Relaxed surfaces of Ba2ScPaO6 (Fm-3m)

Miller indices refer to the conventional cell with roughly a = 8.6 Å. A slab's termination, or an adsorbate's site, needn't be the most stable one. Unless it was free, the lattice is the bulk crystal's, which may come from another functional.

A (210) slab (10 Ba, 30 O, 5 Pa and 5 Sc atoms), relaxed in r2SCAN with the first 14 atoms held:
50
Lattice="8.5602 0 0 -4.2801 9.5706 0 0 0 25.3968" pbc="T T F"
Ba -2.14 4.785 11.741
Ba 2.14 4.785 11.741
O 0 9.544 11.728
O 0 0.026 11.754
Sc 0 1.914 12.698
O 2.111 1.914 12.698
Pa 4.28 1.914 12.698
O 6.449 1.914 12.698
O 0 6.713 12.672
O 4.28 6.686 12.725
O 0 3.802 13.642
O 4.28 3.854 13.669
Ba -2.14 8.614 13.655
Ba 2.14 8.614 13.655
Ba 1.954 6.996 8.203
O 0.173 1.877 8.313
O 2.27 4.033 8.534
O 6.298 3.547 8.813
Pa 0.006 3.744 8.841
O 3.917 8.455 8.949
O 0.312 8.721 9.018
Sc 4.281 3.885 9.072
Ba 2.192 0.67 9.71
O 0.034 5.664 9.673
Ba 6.489 0.881 9.821
O 4.309 5.514 10.061
O 4.12 2.652 10.591
Sc -0.017 7.682 10.722
O 0.048 3.029 10.849
Pa 4.295 7.612 10.809
O 2.104 7.424 10.872
O -2.085 7.753 10.869
O -0.048 0.799 14.548
O -2.196 5.646 14.528
O 2.176 5.974 14.524
Pa -0.015 5.786 14.588
Sc 4.297 5.717 14.675
O 4.441 1.176 14.805
O -0.029 7.884 15.335
Ba 2.072 2.948 15.576
Ba 6.368 3.158 15.687
O 4.246 7.735 15.723
Sc -0.001 9.514 16.324
O 3.968 4.678 16.378
O 0.363 4.944 16.448
Pa -0.006 0.084 16.556
O 2.262 0.281 16.584
O 2.01 9.366 16.863
O -0.173 1.951 17.084
Ba 2.326 6.403 17.194

A (210) slab with CO added as an adsorbate (10 Ba, 1 C, 31 O, 5 Pa and 5 Sc atoms), relaxed in r2SCAN with the first 28 atoms held:
52
Lattice="8.5602 0 0 -4.2801 9.5706 0 0 0 25.3968" pbc="T T F"
Ba 1.954 6.996 6.953
O 0.173 1.877 7.063
O 2.27 4.033 7.284
O 6.298 3.547 7.563
Pa 0.006 3.744 7.591
O 3.917 8.455 7.699
Sc 4.281 3.885 7.822
O 0.312 8.721 7.768
O 0.034 5.664 8.423
Ba 2.192 0.67 8.46
Ba 6.489 0.881 8.571
O 4.309 5.514 8.811
O 4.12 2.652 9.341
Sc -0.017 7.682 9.472
O 0.048 3.029 9.599
O 2.104 7.424 9.622
Pa 4.295 7.612 9.559
O -2.085 7.753 9.619
O 0 0.026 10.504
Ba -2.14 4.785 10.491
Ba 2.14 4.785 10.491
O 0 9.544 10.478
Sc 0 1.914 11.448
O 2.111 1.914 11.448
Pa 4.28 1.914 11.448
O 6.449 1.914 11.448
O 0 6.713 11.422
O 4.28 6.686 11.475
O 4.295 3.918 12.129
Ba -2.193 8.544 12.307
Ba 2.204 8.532 12.284
O -0.006 3.73 12.501
O 2.178 5.769 13.21
O -0.104 0.753 13.291
O -2.191 5.704 13.268
Sc 4.291 5.653 13.386
Pa 0.003 5.777 13.351
O 4.356 1.239 13.577
O 0.275 7.882 14.078
Ba 2.069 2.904 14.235
Ba 6.431 3.116 14.47
O 4.043 7.69 14.462
O 4.054 4.535 15.03
O 2.222 0.015 15.093
Sc -0.113 9.463 15.056
O 0.317 4.912 15.203
Pa 0.067 0.017 15.286
O 6.197 0.556 15.637
O 0.152 1.859 15.879
Ba 2.365 6.161 16.068
C 2.022 9.129 16.521
O 0.905 8.696 16.939

A (210) slab with CO added as an adsorbate (10 Ba, 1 C, 31 O, 5 Pa and 5 Sc atoms), relaxed in r2SCAN with the first 28 atoms held:
52
Lattice="8.5602 0 0 -4.2801 9.5706 0 0 0 25.3968" pbc="T T F"
Ba 1.954 6.996 6.953
O 0.173 1.877 7.063
O 2.27 4.033 7.284
O 6.298 3.547 7.563
Pa 0.006 3.744 7.591
O 3.917 8.455 7.699
Sc 4.281 3.885 7.822
O 0.312 8.721 7.768
O 0.034 5.664 8.423
Ba 2.192 0.67 8.46
Ba 6.489 0.881 8.571
O 4.309 5.514 8.811
O 4.12 2.652 9.341
Sc -0.017 7.682 9.472
O 0.048 3.029 9.599
O 2.104 7.424 9.622
Pa 4.295 7.612 9.559
O -2.085 7.753 9.619
O 0 0.026 10.504
Ba -2.14 4.785 10.491
Ba 2.14 4.785 10.491
O 0 9.544 10.478
Sc 0 1.914 11.448
O 2.111 1.914 11.448
Pa 4.28 1.914 11.448
O 6.449 1.914 11.448
O 0 6.713 11.422
O 4.28 6.686 11.475
O 4.287 3.925 12.118
Ba -2.186 8.549 12.306
Ba 2.207 8.53 12.288
O 0.003 3.731 12.507
O 2.182 5.783 13.227
O -0.075 0.741 13.292
O -2.192 5.696 13.263
Sc 4.292 5.655 13.377
Pa 0.002 5.784 13.356
O 4.328 1.261 13.573
O 0.206 7.909 14.03
Ba 2.054 2.896 14.221
Ba 6.424 3.128 14.482
O 4.042 7.685 14.492
O 4.08 4.516 15.022
Sc -0.114 9.481 15.049
O 2.218 0.042 15.191
O 0.313 4.933 15.213
Pa 0.07 0.022 15.301
O 6.17 0.535 15.625
O 0.11 1.881 15.849
Ba 2.417 6.09 16.096
C 1.654 9.15 16.532
O 2.692 8.683 17.1

A (210) slab with CO added as an adsorbate (10 Ba, 1 C, 31 O, 5 Pa and 5 Sc atoms), relaxed in r2SCAN with the first 28 atoms held:
52
Lattice="8.5602 0 0 -4.2801 9.5706 0 0 0 25.3968" pbc="T T F"
Ba 1.954 6.996 6.953
O 0.173 1.877 7.063
O 2.27 4.033 7.284
O 6.298 3.547 7.563
Pa 0.006 3.744 7.591
O 3.917 8.455 7.699
Sc 4.281 3.885 7.822
O 0.312 8.721 7.768
O 0.034 5.664 8.423
Ba 2.192 0.67 8.46
Ba 6.489 0.881 8.571
O 4.309 5.514 8.811
O 4.12 2.652 9.341
Sc -0.017 7.682 9.472
O 0.048 3.029 9.599
O 2.104 7.424 9.622
Pa 4.295 7.612 9.559
O -2.085 7.753 9.619
O 0 0.026 10.504
Ba -2.14 4.785 10.491
Ba 2.14 4.785 10.491
O 0 9.544 10.478
Sc 0 1.914 11.448
O 2.111 1.914 11.448
Pa 4.28 1.914 11.448
O 6.449 1.914 11.448
O 0 6.713 11.422
O 4.28 6.686 11.475
O 4.242 3.914 12.177
Ba -2.175 8.582 12.387
Ba 2.161 8.571 12.356
O 0.033 3.731 12.49
O -2.202 5.622 13.202
O -0.075 0.755 13.301
Sc 4.316 5.719 13.297
Pa -0.024 5.775 13.349
O 2.205 5.832 13.32
O 4.456 1.1 13.48
O 0.04 7.841 14.171
Ba 1.915 2.781 14.3
Ba 6.511 2.96 14.443
O 4.226 7.608 14.403
Sc 4.29 0.001 15.08
O 2.215 0.132 15.148
O 4.221 4.605 15.13
O 0.293 4.903 15.189
Pa 4.281 9.516 15.303
O 2.065 9.323 15.545
O -0.089 1.829 15.839
Ba 2.241 6.341 15.974
O 4.293 2.651 16.134
C 3.872 3.853 16.2

A (210) slab with CO added as an adsorbate (10 Ba, 1 C, 31 O, 5 Pa and 5 Sc atoms), relaxed in r2SCAN with the first 28 atoms held:
52
Lattice="8.5602 0 0 -4.2801 9.5706 0 0 0 25.3968" pbc="T T F"
Ba 1.954 6.996 6.953
O 0.173 1.877 7.063
O 2.27 4.033 7.284
O 6.298 3.547 7.563
Pa 0.006 3.744 7.591
O 3.917 8.455 7.699
Sc 4.281 3.885 7.822
O 0.312 8.721 7.768
O 0.034 5.664 8.423
Ba 2.192 0.67 8.46
Ba 6.489 0.881 8.571
O 4.309 5.514 8.811
O 4.12 2.652 9.341
Sc -0.017 7.682 9.472
O 0.048 3.029 9.599
O 2.104 7.424 9.622
Pa 4.295 7.612 9.559
O -2.085 7.753 9.619
O 0 0.026 10.504
Ba -2.14 4.785 10.491
Ba 2.14 4.785 10.491
O 0 9.544 10.478
Sc 0 1.914 11.448
O 2.111 1.914 11.448
Pa 4.28 1.914 11.448
O 6.449 1.914 11.448
O 0 6.713 11.422
O 4.28 6.686 11.475
O 4.237 3.926 12.132
Ba 2.177 8.558 12.34
Ba -2.192 8.577 12.371
O 0.054 3.718 12.499
O -2.203 5.627 13.174
O -0.054 0.727 13.297
Sc 4.314 5.708 13.294
Pa -0.028 5.762 13.329
O 2.199 5.846 13.318
O 4.434 1.212 13.558
O 0.02 7.857 14.082
Ba 1.93 2.816 14.363
O 4.235 7.604 14.418
Ba 6.485 3.016 14.524
Sc 0.007 9.525 15.046
O 4.227 4.577 15.066
O 2.232 0.146 15.203
O 0.253 4.927 15.192
Pa 4.282 9.514 15.298
O 2.043 9.294 15.553
O -0.099 1.821 15.838
Ba 2.191 6.386 15.983
C 4.18 3.756 16.164
O 3.245 4.039 16.953

A (210) slab with CO added as an adsorbate (10 Ba, 1 C, 31 O, 5 Pa and 5 Sc atoms), relaxed in r2SCAN with the first 28 atoms held:
52
Lattice="8.5602 0 0 -4.2801 9.5706 0 0 0 25.3968" pbc="T T F"
Ba 1.954 6.996 6.953
O 0.173 1.877 7.063
O 2.27 4.033 7.284
O 6.298 3.547 7.563
Pa 0.006 3.744 7.591
O 3.917 8.455 7.699
Sc 4.281 3.885 7.822
O 0.312 8.721 7.768
O 0.034 5.664 8.423
Ba 2.192 0.67 8.46
Ba 6.489 0.881 8.571
O 4.309 5.514 8.811
O 4.12 2.652 9.341
Sc -0.017 7.682 9.472
O 0.048 3.029 9.599
O 2.104 7.424 9.622
Pa 4.295 7.612 9.559
O -2.085 7.753 9.619
O 0 0.026 10.504
Ba -2.14 4.785 10.491
Ba 2.14 4.785 10.491
O 0 9.544 10.478
Sc 0 1.914 11.448
O 2.111 1.914 11.448
Pa 4.28 1.914 11.448
O 6.449 1.914 11.448
O 0 6.713 11.422
O 4.28 6.686 11.475
O 4.241 3.917 12.118
Ba 2.183 8.541 12.297
Ba -2.228 8.553 12.346
O 0.054 3.723 12.523
O -2.191 5.584 13.229
O -0.079 0.738 13.276
Pa -0.009 5.78 13.341
O 2.18 5.959 13.262
Sc 4.302 5.662 13.372
O 4.458 1.301 13.624
O -0.059 7.914 13.974
Ba 2.049 2.899 14.314
Ba 6.402 3.108 14.423
O 4.286 7.668 14.444
O 3.996 4.582 15.027
Sc 0.031 9.483 15.038
O 2.249 0.262 15.231
O 0.373 5.004 15.225
Pa 8.528 0.021 15.271
O 2.038 9.266 15.557
O -0.185 1.891 15.817
Ba 2.393 6.354 15.942
C -1.385 8.494 16.9
O -2.32 8.136 17.451

A (210) slab (10 Ba, 30 O, 5 Pa and 5 Sc atoms), relaxed in r2SCAN with the first 28 atoms held:
50
Lattice="8.5602 0 0 -4.2801 9.5706 0 0 0 25.3968" pbc="T T F"
Ba 1.954 6.996 6.953
O 0.173 1.877 7.063
O 2.27 4.033 7.284
O 6.298 3.547 7.563
Pa 0.006 3.744 7.591
O 3.917 8.455 7.699
Sc 4.281 3.885 7.822
O 0.312 8.721 7.768
O 0.034 5.664 8.423
Ba 2.192 0.67 8.46
Ba 6.489 0.881 8.571
O 4.309 5.514 8.811
O 4.12 2.652 9.341
Sc -0.017 7.682 9.472
O 0.048 3.029 9.599
O 2.104 7.424 9.622
Pa 4.295 7.612 9.559
O -2.085 7.753 9.619
O 0 0.026 10.504
Ba -2.14 4.785 10.491
Ba 2.14 4.785 10.491
O 0 9.544 10.478
Sc 0 1.914 11.448
O 2.111 1.914 11.448
Pa 4.28 1.914 11.448
O 6.449 1.914 11.448
O 0 6.713 11.422
O 4.28 6.686 11.475
O 4.243 3.916 12.117
Ba -2.23 8.547 12.347
Ba 2.188 8.539 12.307
O 0.051 3.722 12.526
O -2.192 5.581 13.228
O -0.053 0.735 13.279
Pa -0.012 5.783 13.342
O 2.179 5.957 13.262
Sc 4.302 5.66 13.375
O 4.44 1.305 13.623
O -0.057 7.915 13.973
Ba 2.042 2.888 14.329
Ba 6.406 3.106 14.429
O 4.28 7.665 14.444
O 3.997 4.582 15.032
Sc -0.001 9.503 15.021
O 0.367 5.005 15.227
Pa -0.006 0.021 15.28
O 2.255 0.232 15.316
O 2.018 9.278 15.58
O -0.175 1.896 15.814
Ba 2.384 6.361 15.925

A (210) slab with CO added as an adsorbate (10 Ba, 1 C, 31 O, 5 Pa and 5 Sc atoms), relaxed in HSE06+D4 with the first 28 atoms held:
52
Lattice="8.5602 0 0 -4.2801 9.5706 0 0 0 25.3968" pbc="T T F"
Ba 1.954 6.996 6.953
O 0.173 1.877 7.063
O 2.27 4.033 7.284
O 6.298 3.547 7.563
Pa 0.006 3.744 7.591
O 3.917 8.455 7.699
Sc 4.281 3.885 7.822
O 0.312 8.721 7.768
O 0.034 5.664 8.423
Ba 2.192 0.67 8.46
Ba 6.489 0.881 8.571
O 4.309 5.514 8.811
O 4.12 2.652 9.341
Sc -0.017 7.682 9.472
O 0.048 3.029 9.599
O 2.104 7.424 9.622
Pa 4.295 7.612 9.559
O -2.085 7.753 9.619
O 0 0.026 10.504
Ba -2.14 4.785 10.491
Ba 2.14 4.785 10.491
O 0 9.544 10.478
Sc 0 1.914 11.448
O 2.111 1.914 11.448
Pa 4.28 1.914 11.448
O 6.449 1.914 11.448
O 0 6.713 11.422
O 4.28 6.686 11.475
O 4.296 3.913 12.097
Ba -2.19 8.55 12.273
Ba 2.208 8.521 12.259
O 0.002 3.732 12.494
O -0.1 0.739 13.248
O -2.185 5.681 13.237
O 2.179 5.773 13.18
Sc 4.296 5.648 13.345
Pa 0.004 5.781 13.323
O 4.329 1.262 13.55
O 0.258 7.89 14.01
Ba 2.064 2.917 14.2
Ba 6.422 3.123 14.427
O 4.051 7.694 14.436
O 4.053 4.537 14.986
Sc -0.122 9.459 14.999
O -2.058 9.562 15.054
Pa 0.075 0.014 15.227
O 0.329 4.944 15.165
O 6.205 0.536 15.535
O 0.157 1.841 15.819
Ba 2.387 6.163 16.005
C 2.032 9.141 16.435
O 0.924 8.713 16.864
